Relaxed point defects in Tl6Si2O7 (P-3)

Each is one defect in a periodic cell, named by the atoms that it adds and removes. Nearby atoms may have rearranged, and its site needn't be the most stable one. Unless it was free, the lattice is the bulk crystal's, which may come from another functional.

One O vacancy (O27Si8Tl24, charge +2), loosely relaxed in r2SCAN:
59
Lattice="9.7365 0 0 4.8683 8.4321 0 0 0 15.8488" pbc="T T T"
O 10.162 6.756 0.403
Tl 2.321 2.343 0.806
Tl 6.389 0.715 0.959
O 8.503 4.619 1.028
Tl 5.913 5.197 0.985
Si 9.584 5.69 1.381
O 3.501 3.446 2.649
O 6.195 3.525 2.784
Tl 8.481 2.709 2.931
O 10.161 5.678 2.865
O 4.926 1.162 3.049
Si 4.844 2.776 3.28
Tl 12.982 5.8 3.26
Tl 7.934 8.17 3.333
Si 9.869 5.537 4.552
O 8.663 4.476 4.753
O 4.724 3.041 4.911
Tl 6.49 0.253 4.985
Tl 6.378 5.327 5.002
O 9.493 7.047 5.006
Tl 1.947 2.639 5.109
O 11.302 5.01 5.098
Si 4.861 2.807 6.56
O 5.04 1.207 6.812
Tl 8.575 2.961 6.975
O 6.177 3.659 7.002
Tl 8.108 7.936 7.024
O 3.464 3.396 7.149
Tl 12.671 5.842 7.104
O 8.51 4.695 8.669
Tl 6.466 0.499 8.79
O 9.549 7.202 8.83
O 11.196 5.051 8.938
Tl 6.111 5.312 8.886
Tl 2.016 2.624 8.994
Si 9.708 5.635 9.255
O 5.058 1.357 10.638
Tl 12.763 5.871 10.843
Tl 8.025 8.201 10.767
Tl 8.359 3.037 10.87
O 9.481 5.567 10.9
O 3.38 3.475 10.987
O 6.059 3.835 11.106
Si 4.818 2.805 11.346
Si 9.669 5.764 12.531
Tl 6.49 0.361 12.625
O 9.449 7.36 12.83
Tl 1.768 2.833 12.892
O 11.179 5.284 12.907
O 4.766 2.388 12.973
Tl 6.162 5.531 12.989
O 8.498 4.858 13.205
Si 4.698 2.842 14.569
Tl 12.573 6.124 14.733
Tl 8.452 3.023 14.801
O 3.343 3.732 14.781
Tl 8.148 7.797 14.849
O 6.059 3.675 14.895
O 4.541 1.475 15.453

One O vacancy (O27Si8Tl24, charge +1, atomic moments summing to 0.5 μB), loosely relaxed in r2SCAN:
59
Lattice="9.7365 0 0 4.8683 8.4321 0 0 0 15.8488" pbc="T T T"
O 10.182 6.765 0.425
Tl 2.309 2.284 0.83
Tl 6.414 0.637 0.97
Tl 5.944 5.268 1.023
O 8.447 4.717 1.066
Si 9.351 5.96 1.526
O 3.477 3.398 2.637
Tl 8.507 2.806 2.841
O 6.166 3.563 2.826
O 10.218 5.59 2.871
O 4.964 1.151 3.013
Tl 12.886 5.768 3.137
Tl 7.952 8.04 3.15
Si 4.83 2.755 3.276
Si 9.899 5.53 4.538
O 8.687 4.473 4.778
Tl 6.469 0.25 4.938
O 4.676 2.997 4.912
Tl 6.38 5.321 4.928
O 9.497 7.042 4.982
Tl 1.911 2.596 5.079
O 11.328 5.026 5.125
Si 4.862 2.797 6.556
O 5.057 1.202 6.83
Tl 8.573 2.95 6.937
Tl 8.117 7.934 6.941
O 6.186 3.659 6.962
Tl 12.69 5.832 7.072
O 3.49 3.394 7.19
O 8.526 4.675 8.665
Tl 6.468 0.477 8.787
Tl 6.127 5.302 8.85
O 9.548 7.191 8.82
O 11.21 5.052 8.942
Tl 2.019 2.627 8.987
Si 9.716 5.627 9.246
O 5.073 1.351 10.662
Tl 8.043 8.193 10.752
Tl 8.358 3.042 10.901
O 9.486 5.564 10.893
Tl 12.769 5.864 10.858
O 3.385 3.467 10.998
O 6.063 3.84 11.091
Si 4.829 2.807 11.353
Si 9.674 5.764 12.524
Tl 6.496 0.366 12.682
O 9.459 7.36 12.815
Tl 1.767 2.829 12.926
O 11.183 5.282 12.9
O 4.793 2.414 12.983
Tl 6.16 5.541 13.009
O 8.502 4.857 13.192
Si 4.712 2.85 14.589
O 3.322 3.687 14.795
Tl 8.484 3.129 14.932
O 6.045 3.729 14.907
Tl 12.473 6.088 14.858
Tl 8.188 7.793 14.886
O 4.605 1.464 15.443

One Tl vacancy (O28Si8Tl23, charge -1), relaxed in r2SCAN:
59
Lattice="9.7365 0 0 4.8683 8.4321 0 0 0 15.8488" pbc="T T T"
O 11.165 4.993 0.849
Tl 2.063 2.591 0.939
O 8.472 4.694 0.864
O 9.562 7.181 0.881
Tl 6.442 0.482 1.043
Tl 6.058 5.316 1.096
Si 9.736 5.618 1.311
O 3.649 3.475 2.492
Tl 8.542 2.922 3.027
O 6.25 3.675 3.035
O 9.723 5.615 2.963
Tl 8.093 8.128 2.975
O 5.077 1.25 3.067
Tl 12.715 5.719 3.061
Si 4.869 2.846 3.344
Si 9.776 5.625 4.623
O 4.538 3.072 4.949
Tl 6.456 0.264 5.016
Tl 6.311 5.413 4.996
O 9.413 7.171 5.037
O 8.592 4.594 5.073
O 11.251 5.163 5.063
Si 4.872 2.862 6.558
O 6.312 3.593 6.834
O 4.965 1.26 6.859
Tl 8.716 2.962 6.89
Tl 12.616 5.862 6.94
Tl 8.032 8.014 6.929
O 3.727 3.609 7.426
Tl 6.063 5.26 8.706
O 9.523 7.159 8.72
Tl 6.419 0.473 8.765
O 8.53 4.622 8.759
Tl 2.119 2.616 8.851
O 11.206 5.031 8.92
Si 9.722 5.624 9.233
O 5.024 1.255 10.675
O 6.072 3.759 10.731
Tl 8.369 2.978 10.768
Tl 12.73 5.791 10.821
Tl 8.059 8.118 10.762
O 9.59 5.717 10.888
O 3.393 3.405 10.959
Si 4.87 2.778 11.229
Si 9.675 5.668 12.539
O 5.051 2.642 12.873
Tl 1.815 2.711 12.899
O 11.159 5.122 12.924
Tl 6.211 5.444 12.946
Tl 6.433 0.282 12.96
O 8.485 4.657 13.012
O 9.42 7.205 13.02
Si 4.852 2.798 14.517
O 3.382 3.45 14.768
Tl 8.477 3.038 14.937
Tl 12.578 5.859 14.913
O 6.07 3.765 15.003
Tl 8.06 7.978 14.969
O 4.979 1.276 15.078

One interstitial Si atom (O28Si9Tl24, charge +2), loosely relaxed in r2SCAN:
61
Lattice="9.7365 0 0 4.8683 8.4321 0 0 0 15.8488" pbc="T T T"
O 8.545 4.698 0.574
Tl 6.666 0.552 0.917
Tl 6.181 5.239 0.91
Tl 2.138 2.649 1.017
O 11.242 4.855 0.967
O 9.765 7.095 0.963
Si 6.28 8.341 0.976
Si 9.771 5.482 1.271
O 5.058 1.282 2.704
Tl 8.332 8.114 2.732
O 3.434 3.456 2.833
O 6.134 3.748 2.813
O 9.484 5.342 2.892
Tl 12.793 5.884 2.914
Tl 8.382 2.915 3.083
Si 4.873 2.814 3.253
Si 9.64 5.693 4.505
O 9.288 7.309 4.61
O 4.905 2.711 4.897
Tl 1.816 2.886 5.009
O 11.162 5.366 4.957
Tl 6.423 0.32 5.093
Tl 6.206 5.494 5.067
O 8.516 4.767 5.218
Si 4.824 2.835 6.558
O 3.383 3.51 6.915
O 6.084 3.77 7.001
Tl 8.013 8.049 6.963
O 4.957 1.292 7.07
Tl 8.489 3.104 7.081
Tl 12.558 5.931 7.059
O 9.452 7.176 8.725
Tl 6.392 0.456 8.911
Tl 1.988 2.647 8.873
Tl 6.055 5.354 8.943
O 11.145 5.057 8.969
O 8.462 4.669 9.057
Si 9.695 5.695 9.36
O 6.03 3.716 10.811
Tl 7.98 8.138 10.783
O 5 1.203 10.888
Tl 8.335 2.877 10.861
O 3.338 3.351 10.865
Tl 12.7 5.776 10.922
O 9.729 5.995 11.009
Si 4.796 2.769 11.295
Si 9.645 5.636 12.627
Tl 6.413 0.237 12.854
Tl 1.814 2.661 12.912
O 8.448 4.563 12.866
Tl 6.182 5.384 12.894
O 4.851 2.814 12.954
O 11.102 5.061 13.061
O 9.317 7.105 13.309
Si 4.837 2.724 14.597
Tl 8.542 2.939 14.787
Tl 12.606 5.824 14.896
O 4.994 1.141 14.99
O 3.42 3.367 15.078
O 6.132 3.566 15.103
Tl 8.306 7.886 15.103

One interstitial Si atom (O28Si9Tl24, charge +1, atomic moments summing to 0.4 μB), loosely relaxed in r2SCAN:
61
Lattice="9.7365 0 0 4.8683 8.4321 0 0 0 15.8488" pbc="T T T"
Si 1.114 0.182 0.372
O 8.487 4.669 0.821
O 9.788 7.064 0.756
Tl 2.115 2.615 0.876
Tl 6.077 5.306 0.911
O 11.201 4.805 0.978
Tl 6.605 0.459 1.065
Si 9.77 5.531 1.311
O 3.431 3.246 2.677
O 6.11 3.691 2.754
Tl 8.402 2.939 2.934
O 5.153 1.178 3.036
O 9.672 5.649 2.958
Tl 12.757 5.675 2.979
Tl 8.143 8.073 3.079
Si 4.876 2.764 3.275
Si 9.76 5.552 4.614
O 4.768 3.049 4.904
Tl 6.566 0.26 5.044
O 11.217 4.917 4.974
Tl 6.229 5.454 5.018
Tl 1.87 2.555 5.056
O 8.52 4.597 5.073
O 9.617 7.082 5.141
Si 4.824 2.842 6.559
O 5.059 1.256 6.843
Tl 8.114 7.976 6.883
Tl 12.52 5.792 6.993
Tl 8.48 3.091 7.078
O 3.374 3.37 7.085
O 6.072 3.763 7.07
O 9.496 7.205 8.719
Tl 6.449 0.464 8.793
Tl 1.932 2.608 8.949
O 8.433 4.73 9.05
O 11.124 5.037 8.958
Tl 6.028 5.39 8.959
Si 9.698 5.718 9.35
O 5.03 1.298 10.642
Tl 8.032 8.192 10.723
Tl 8.292 2.986 10.917
O 3.319 3.396 10.912
Tl 12.697 5.806 10.898
O 5.991 3.814 10.977
O 9.742 6.025 10.993
Si 4.776 2.774 11.283
Si 9.672 5.742 12.627
Tl 6.429 0.314 12.834
O 4.756 2.47 12.92
Tl 1.759 2.72 12.918
O 8.457 4.702 12.91
Tl 6.177 5.526 12.937
O 11.126 5.154 13.05
O 9.381 7.233 13.262
Si 4.828 2.755 14.549
Tl 8.472 3.033 14.823
O 6.094 3.729 14.832
Tl 12.544 5.911 14.946
O 3.411 3.449 14.971
Tl 8.317 8.001 15.101
O 5.024 1.272 15.205

One interstitial Tl atom (O28Si8Tl25, charge +1), loosely relaxed in r2SCAN:
61
Lattice="9.7365 0 0 4.8683 8.4321 0 0 0 15.8488" pbc="T T T"
O 9.588 7.173 0.81
O 8.486 4.691 0.863
O 11.185 4.979 0.855
Tl 6.436 0.45 0.966
Tl 2.039 2.625 0.969
Tl 6.123 5.331 0.978
Si 9.751 5.623 1.293
O 5.084 1.242 2.801
O 3.417 3.382 2.798
O 6.103 3.751 2.796
O 9.749 5.665 2.943
Tl 8.393 2.967 2.958
Tl 12.728 5.768 2.958
Tl 8.127 8.097 2.956
Si 4.866 2.792 3.259
Si 9.746 5.63 4.6
O 4.869 2.796 4.908
Tl 6.493 0.309 5.035
Tl 1.882 2.657 5.026
O 8.515 4.649 5.025
O 11.204 5.047 5.031
Tl 6.226 5.463 5.019
O 9.512 7.176 5.057
Si 4.864 2.81 6.57
O 5.056 1.255 7.017
Tl 8.508 3.041 6.971
O 3.42 3.425 7.005
O 6.118 3.757 7.006
Tl 12.597 5.848 6.976
Tl 8.112 7.979 6.979
O 8.484 4.678 8.832
O 11.183 5.005 8.835
O 9.552 7.178 8.826
Tl 6.495 0.454 8.864
Tl 2.008 2.579 8.864
Tl 6.094 5.394 8.866
Si 9.739 5.622 9.27
O 5.098 1.255 10.794
Tl 8.379 2.969 10.822
O 3.4 3.38 10.806
O 6.088 3.785 10.815
Tl 12.722 5.773 10.815
Tl 8.115 8.12 10.81
O 9.731 5.633 10.932
Si 4.859 2.803 11.242
Si 9.74 5.635 12.58
Tl 6.492 0.328 12.885
Tl 1.878 2.653 12.884
O 4.849 2.782 12.9
Tl 6.21 5.465 12.888
O 8.5 4.682 13.046
O 11.188 5.038 13.037
O 9.532 7.186 13.039
Si 4.857 2.805 14.549
Tl 8.482 3.103 14.864
Tl 12.564 5.791 14.878
Tl 8.18 7.973 14.873
O 5.035 1.251 15.015
O 3.421 3.434 15
O 6.119 3.741 14.982
Tl 4.879 8.427 15.82

O in place of one Si atom (O29Si7Tl24, charge +2), loosely relaxed in r2SCAN:
60
Lattice="9.7365 0 0 4.8683 8.4321 0 0 0 15.8488" pbc="T T T"
O 8.381 4.875 0.414
O 11.077 4.963 0.724
Tl 6.032 5.376 0.87
Tl 6.475 0.547 1.027
Tl 2.042 2.619 1
O 9.594 7.21 0.998
Si 9.626 5.573 1.213
O 6.191 3.739 2.685
Tl 8.574 2.998 2.758
O 3.47 3.442 2.804
O 9.457 5.257 2.81
Tl 12.292 5.77 2.991
O 5.15 1.3 3.074
Tl 8.426 7.834 3.124
Si 4.924 2.908 3.312
Tl 6.842 0.538 4.902
O 5.022 3.201 4.949
Tl 7.059 5.094 4.878
Tl 1.571 2.675 4.977
O 8.525 2.933 5.205
O 9.797 7.081 5.271
O 11.115 5.213 5.411
O 9.894 5.776 5.713
Si 4.883 2.891 6.565
O 5.051 1.288 6.792
Tl 8.084 8.141 6.954
O 3.45 3.469 7.067
Tl 12.851 5.876 7.088
Tl 8.334 3.004 7.31
O 6.126 3.679 7.301
O 8.54 4.8 8.648
Tl 6.423 0.61 8.685
O 9.627 7.285 8.668
Tl 1.904 2.737 8.788
O 11.255 5.118 8.82
Tl 6.086 5.479 8.976
Si 9.797 5.74 9.166
O 5.121 1.315 10.534
O 3.326 3.345 10.675
O 9.645 5.79 10.808
Tl 8.119 8.204 10.825
O 5.995 3.867 10.886
Tl 12.762 5.779 10.918
Tl 8.277 2.967 11.031
Si 4.791 2.795 11.148
Si 9.698 5.693 12.467
O 4.681 2.554 12.79
Tl 1.765 2.679 12.9
O 8.489 4.672 12.877
O 11.173 5.119 12.86
Tl 6.194 5.578 12.934
Tl 6.453 0.289 12.984
O 9.442 7.212 12.995
Si 4.782 2.772 14.438
O 6.017 3.792 14.735
Tl 8.408 3.06 14.782
O 3.341 3.389 14.903
Tl 12.554 5.801 14.878
O 5.047 1.28 15.042
Tl 8.107 7.984 14.982

O in place of one Si atom (O29Si7Tl24, charge -2), loosely relaxed in r2SCAN:
60
Lattice="9.7365 0 0 4.8683 8.4321 0 0 0 15.8488" pbc="T T T"
O 9.435 6.209 0.399
O 8.263 5.36 0.535
O 9.047 7.571 0.73
Tl 6.426 0.435 0.976
Tl 2.221 2.113 0.982
O 11.099 4.189 1.062
Tl 5.704 5.455 1.059
Tl 9.082 3.834 2.41
O 5.874 3.76 2.76
Tl 12.229 5.46 2.783
O 5.154 1.129 2.942
Tl 8.164 7.837 3.011
O 3.267 3.034 3.064
Si 4.829 2.68 3.362
O 9.705 6.015 3.377
Tl 6.12 5.432 4.865
Tl 6.742 0.387 4.954
Tl 1.842 2.306 5.037
O 5.003 2.711 5.013
Si 9.829 5.683 4.981
O 11.08 4.634 5.164
O 8.42 5.073 5.538
O 10.212 7.043 5.816
Si 4.934 2.774 6.665
Tl 12.618 5.718 6.755
Tl 8.46 3.148 6.898
Tl 8.368 7.96 6.999
O 3.427 3.23 7.062
O 6.071 3.862 7.077
O 5.297 1.27 7.165
O 11.225 5.037 8.682
Tl 1.925 2.572 8.832
O 8.513 4.712 8.826
Tl 6.145 5.583 8.756
Tl 6.631 0.357 8.935
O 9.602 7.178 9.087
Si 9.813 5.577 9.279
O 5.999 3.899 10.519
O 5.209 1.315 10.825
Tl 8.258 3.009 10.769
Tl 12.739 5.679 10.832
Tl 8.168 8.222 10.85
O 3.371 3.295 10.852
O 9.964 5.277 10.906
Si 4.918 2.878 11.166
Si 9.744 5.567 12.522
O 9.576 7.168 12.719
O 5.151 3.067 12.793
Tl 6.619 0.231 12.873
Tl 1.789 2.613 12.874
O 8.41 4.725 12.945
Tl 6.144 5.558 13.065
O 11.093 4.968 13.193
Si 4.925 2.819 14.418
Tl 7.993 8.228 14.54
O 5.215 1.239 14.693
O 3.389 3.202 14.764
Tl 8.541 3.305 14.972
O 6.026 3.813 15.091
Tl 12.186 5.541 15.309

O in place of one Si atom (O29Si7Tl24, charge +1, atomic moments summing to 0.8 μB), loosely relaxed in r2SCAN:
60
Lattice="9.7365 0 0 4.8683 8.4321 0 0 0 15.8488" pbc="T T T"
O 11.182 5.058 0.682
Tl 5.862 5.49 0.752
Tl 1.952 2.644 0.88
O 8.477 4.617 0.858
O 9.5 7.181 0.868
Tl 6.472 0.516 1.044
Si 9.785 5.632 1.26
O 6.004 3.795 2.537
O 3.344 3.348 2.833
Tl 8.305 3.64 2.764
O 9.778 5.483 2.896
O 5.142 1.303 3.086
Tl 12.379 5.735 3.1
Tl 8.392 7.863 3.112
Si 4.842 2.896 3.276
O 8.376 2.822 4.582
Tl 6.921 0.586 4.824
Tl 1.625 2.534 4.866
O 4.993 3.257 4.897
Tl 6.714 5.173 5.247
O 9.794 6.893 5.449
O 11.066 5.02 5.507
O 9.825 5.576 5.717
Si 4.884 2.859 6.517
O 5.105 1.258 6.685
O 3.439 3.384 7.033
Tl 8.066 8.186 6.95
Tl 12.811 5.827 7.142
Tl 8.54 2.803 7.208
O 6.148 3.689 7.163
O 9.487 7.218 8.634
Tl 6.441 0.441 8.713
Tl 2.009 2.679 8.92
O 8.537 4.678 8.866
O 11.223 5.128 8.894
Tl 6.167 5.41 8.981
Si 9.741 5.721 9.231
O 5.041 1.333 10.51
O 3.398 3.469 10.832
Tl 8.089 8.193 10.813
Tl 8.368 2.962 10.895
O 6.082 3.812 10.91
Tl 12.744 5.871 10.902
O 9.686 5.956 10.873
Si 4.836 2.795 11.195
Si 9.718 5.724 12.514
O 4.799 2.481 12.828
Tl 6.224 5.585 12.838
Tl 6.447 0.317 12.939
Tl 1.822 2.704 12.852
O 8.512 4.686 12.875
O 11.186 5.115 12.866
O 9.482 7.215 13.125
Si 4.821 2.802 14.463
Tl 8.383 3.001 14.703
O 6.04 3.853 14.743
O 3.368 3.428 14.848
Tl 12.593 5.885 14.767
Tl 8.082 8.104 14.939
O 5.084 1.337 15.123

O in place of one Si atom (O29Si7Tl24, charge -1, atomic moments summing to 0.8 μB), loosely relaxed in r2SCAN:
60
Lattice="9.7365 0 0 4.8683 8.4321 0 0 0 15.8488" pbc="T T T"
O 9.463 6.072 0.362
O 8.234 5.4 0.533
O 9.317 7.439 0.688
Tl 6.609 0.555 0.962
Tl 2.212 2.201 1.01
O 11.019 4.207 1.042
Tl 5.623 5.406 1.087
Tl 8.973 3.777 2.487
O 5.195 1.122 2.841
O 6.026 3.723 2.766
Tl 12.187 5.504 2.786
O 3.381 3.111 2.917
Tl 8.185 7.874 2.937
Si 4.907 2.672 3.295
O 9.653 6.019 3.366
Tl 6.162 5.435 4.894
Tl 6.724 0.374 4.988
Tl 1.911 2.335 5.006
O 4.987 2.652 4.953
Si 9.824 5.67 4.963
O 11.105 4.653 5.078
O 8.449 4.993 5.507
O 10.177 7.026 5.802
Si 4.921 2.759 6.609
Tl 12.584 5.741 6.773
Tl 8.468 3.113 6.933
O 3.415 3.24 6.991
O 6.07 3.838 7.02
Tl 8.337 7.945 6.98
O 5.262 1.259 7.137
O 11.196 5.054 8.7
Tl 1.93 2.582 8.82
O 8.493 4.712 8.841
Tl 6.124 5.529 8.768
Tl 6.589 0.377 8.938
O 9.558 7.196 9.075
Si 9.781 5.597 9.288
O 6.01 3.899 10.616
Tl 8.27 3 10.778
O 3.364 3.321 10.814
Tl 12.721 5.705 10.795
O 5.187 1.319 10.893
O 9.926 5.347 10.926
Tl 8.139 8.224 10.853
Si 4.886 2.887 11.211
Si 9.722 5.568 12.552
O 9.506 7.158 12.821
Tl 6.57 0.237 12.876
Tl 1.834 2.646 12.891
O 5.014 3.086 12.853
O 8.418 4.678 12.962
Tl 6.162 5.547 13.025
O 11.097 4.985 13.19
Si 4.914 2.833 14.487
Tl 8.039 8.242 14.623
O 5.203 1.25 14.749
O 3.401 3.234 14.925
Tl 8.526 3.249 14.956
O 6.055 3.807 15.113
Tl 12.195 5.562 15.28

O in place of one Tl atom (O29Si8Tl23, charge +1), loosely relaxed in r2SCAN:
60
Lattice="9.7365 0 0 4.8683 8.4321 0 0 0 15.8488" pbc="T T T"
Tl 2.029 2.512 0.844
O 11.203 4.996 0.798
Tl 6.485 0.408 1.037
O 8.518 4.631 1.034
Tl 6.128 5.358 0.966
O 9.569 7.119 1.235
Si 9.81 5.525 1.449
O 3.527 3.318 2.55
Tl 12.768 5.609 2.77
Tl 8.354 2.855 2.92
O 6.109 3.848 2.977
Tl 8.156 8.265 3.013
O 10.065 5.238 3.1
O 5.22 1.297 3.168
Si 4.849 2.878 3.369
Si 9.638 5.539 4.641
Tl 5.982 5.641 4.804
Tl 6.637 0.307 4.996
O 4.585 3.168 4.988
O 8.256 4.781 4.96
O 9.681 7.101 4.966
O 10.745 4.789 5.706
O 10.509 3.395 5.945
Si 4.911 2.863 6.569
O 5.072 1.269 6.807
Tl 8.462 3.368 6.758
O 6.337 3.655 6.927
Tl 8.166 7.979 6.876
Tl 12.677 5.834 7.044
O 3.823 3.609 7.497
O 8.591 4.715 8.537
Tl 6.542 0.513 8.721
Tl 2.034 2.63 8.706
O 9.669 7.195 8.681
O 11.278 5.033 8.912
Tl 6.066 5.362 8.856
Si 9.795 5.647 9.161
O 5.171 1.248 10.585
O 6.074 3.803 10.731
Tl 8.156 8.166 10.738
O 9.486 5.618 10.786
Tl 8.358 2.954 10.894
O 3.4 3.284 10.875
Tl 12.814 5.693 10.886
Si 4.907 2.747 11.176
Si 9.693 5.626 12.439
Tl 1.851 2.625 12.827
O 5.061 2.57 12.822
O 11.189 5.067 12.759
Tl 6.509 0.257 12.899
O 9.481 7.174 12.902
O 8.527 4.63 12.999
Tl 6.238 5.454 12.957
Si 4.888 2.74 14.472
O 3.408 3.372 14.73
Tl 12.611 5.776 14.763
Tl 8.503 3.02 14.913
O 6.095 3.734 14.944
Tl 8.189 7.898 14.957
O 5.048 1.224 15.056

O in place of one Tl atom (O29Si8Tl23, charge -1), loosely relaxed in r2SCAN:
60
Lattice="9.7365 0 0 4.8683 8.4321 0 0 0 15.8488" pbc="T T T"
O 11.163 5.056 0.682
Tl 2.113 2.664 0.875
O 8.488 4.67 0.886
Tl 6.449 0.45 1.014
Tl 6.076 5.35 1.048
O 9.511 7.177 1.057
Si 9.765 5.585 1.314
O 3.747 3.602 2.378
Tl 8.545 2.914 2.929
Tl 8.091 8.234 2.934
O 5.115 1.341 3.001
O 9.911 5.352 2.956
O 6.306 3.761 3.07
Tl 12.732 5.772 3.051
Si 4.905 2.933 3.291
Si 9.864 5.622 4.593
O 9.485 7.195 4.817
Tl 6.526 0.294 4.916
O 4.489 3.141 4.879
Tl 6.299 5.56 4.868
O 8.616 4.679 5.106
O 11.3 5.202 5.159
Si 4.91 2.918 6.46
O 5.097 1.325 6.746
O 6.353 3.727 6.654
Tl 8.501 3.267 6.831
Tl 8.158 7.994 6.871
Tl 12.587 5.881 7.05
O 3.862 3.667 7.424
O 9.752 1.969 7.662
O 8.453 4.763 8.615
Tl 6.531 0.508 8.738
Tl 2.114 2.413 8.651
Tl 5.949 5.353 8.75
O 9.654 7.178 8.701
O 11.149 4.91 8.941
Si 9.715 5.626 9.195
Tl 8.424 2.929 10.601
O 6.083 3.751 10.625
O 5.136 1.218 10.746
Tl 8.108 8.169 10.709
O 9.45 5.662 10.838
Tl 12.73 5.664 10.782
O 3.433 3.324 11.056
Si 4.942 2.761 11.24
Si 9.667 5.622 12.486
Tl 1.825 2.647 12.838
O 11.168 5.065 12.78
Tl 6.494 0.244 12.868
O 5.252 2.708 12.875
Tl 6.259 5.395 12.894
O 8.514 4.619 13.045
O 9.466 7.159 12.992
Si 4.916 2.777 14.502
O 3.425 3.404 14.688
Tl 12.617 5.827 14.757
Tl 8.501 3.013 14.919
Tl 8.108 7.946 14.93
O 5.012 1.237 15.026
O 6.092 3.734 15.089

O in place of one Tl atom (O29Si8Tl23, charge -3), relaxed in r2SCAN:
60
Lattice="9.7365 0 0 4.8683 8.4321 0 0 0 15.8488" pbc="T T T"
O 1.724 0.976 0.55
Tl 6.124 0.411 0.884
O 11.039 5.408 0.887
O 9.091 7.303 0.898
Tl 6.087 5.37 0.956
O 8.448 4.714 1.223
Si 9.595 5.869 1.458
Tl 2.395 0.192 2.471
O 4.97 1.259 2.837
Tl 12.637 5.652 2.816
Tl 8.302 2.923 2.939
O 5.957 3.795 2.888
O 9.8 6.035 3.101
O 3.294 3.346 3.227
Si 4.79 2.763 3.398
Si 9.722 5.649 4.701
Tl 6.341 0.211 4.757
Tl 6.213 5.532 4.85
O 8.462 4.626 4.916
Tl 1.836 2.565 5.044
O 5.08 2.605 5.032
O 11.138 4.929 5.057
O 9.585 7.029 5.54
Si 4.936 2.781 6.668
Tl 12.654 5.859 6.769
Tl 8.463 2.99 6.88
O 3.476 3.423 6.986
O 6.153 3.78 7.081
Tl 8.139 8.031 7.111
O 5.09 1.277 7.265
O 8.607 4.664 8.614
O 11.299 5.137 8.639
Tl 6.225 5.423 8.837
Tl 2.089 2.718 8.911
Tl 6.515 0.37 8.987
O 9.531 7.148 9.076
Si 9.832 5.555 9.2
O 6.26 3.692 10.502
O 5.09 1.279 10.783
O 3.566 3.494 10.794
O 9.914 5.124 10.807
Tl 8.482 2.869 10.933
Tl 8.083 8.189 10.935
Tl 12.843 5.821 10.95
Si 5.021 2.862 11.154
Si 9.859 5.543 12.419
O 9.591 7.131 12.499
O 5.276 2.964 12.78
Tl 6.42 0.293 12.991
O 8.667 4.606 13.018
O 11.316 5.142 13.014
Tl 6.446 5.526 13.062
Tl 2.013 2.728 13.284
Si 5.018 2.906 14.431
O 3.645 3.707 14.721
O 4.941 1.317 14.758
Tl 7.536 8.164 14.903
Tl 12.633 5.986 14.985
O 6.317 3.667 15.058
Tl 8.844 3.095 15.189

O in place of one Tl atom (O29Si8Tl23, charge -2, atomic moments summing to 0.8 μB), loosely relaxed in r2SCAN:
60
Lattice="9.7365 0 0 4.8683 8.4321 0 0 0 15.8488" pbc="T T T"
O 11.125 5.06 0.514
Tl 2.107 2.695 0.833
Tl 6.437 0.48 0.981
O 8.5 4.677 1.002
O 9.497 7.2 0.962
Tl 6.083 5.356 1.076
Si 9.8 5.623 1.259
O 3.715 3.642 2.362
Tl 8.031 8.247 2.848
O 5.048 1.345 2.915
O 10.142 5.503 2.88
Tl 8.568 2.936 2.995
O 6.283 3.727 3.048
Tl 12.804 5.838 3.143
Si 4.869 2.931 3.247
Si 9.863 5.711 4.512
O 9.401 7.268 4.743
O 4.448 3.086 4.832
Tl 6.465 0.341 4.902
O 8.633 4.708 4.884
Tl 6.333 5.498 4.932
O 11.281 5.373 5.181
Si 4.8 2.905 6.442
O 5.012 1.308 6.735
O 6.198 3.729 6.706
Tl 8.599 3.008 6.792
Tl 8.11 7.989 6.902
Tl 12.585 5.856 7.133
O 3.601 3.564 7.292
O 9.519 1.891 8.417
Tl 6.472 0.465 8.734
O 8.456 4.654 8.657
Tl 6.08 5.3 8.722
O 9.573 7.108 8.743
Tl 2.139 2.332 8.801
O 11.125 4.873 9.035
Si 9.665 5.559 9.255
Tl 8.578 2.71 10.477
O 6.115 3.664 10.528
Tl 12.756 5.7 10.747
O 5.101 1.182 10.796
Tl 8.087 8.118 10.76
O 9.394 5.626 10.905
O 3.465 3.345 11.059
Si 4.97 2.75 11.216
Si 9.713 5.671 12.534
Tl 6.599 0.316 12.822
Tl 1.842 2.661 12.814
O 11.213 5.079 12.767
Tl 6.306 5.37 12.764
O 5.317 2.765 12.852
O 9.599 7.242 12.957
O 8.562 4.805 13.277
Si 4.953 2.809 14.477
O 3.457 3.43 14.65
Tl 12.665 5.856 14.714
Tl 8.142 7.97 14.829
O 5.044 1.264 14.978
Tl 8.535 3.058 14.962
O 6.118 3.757 15.096
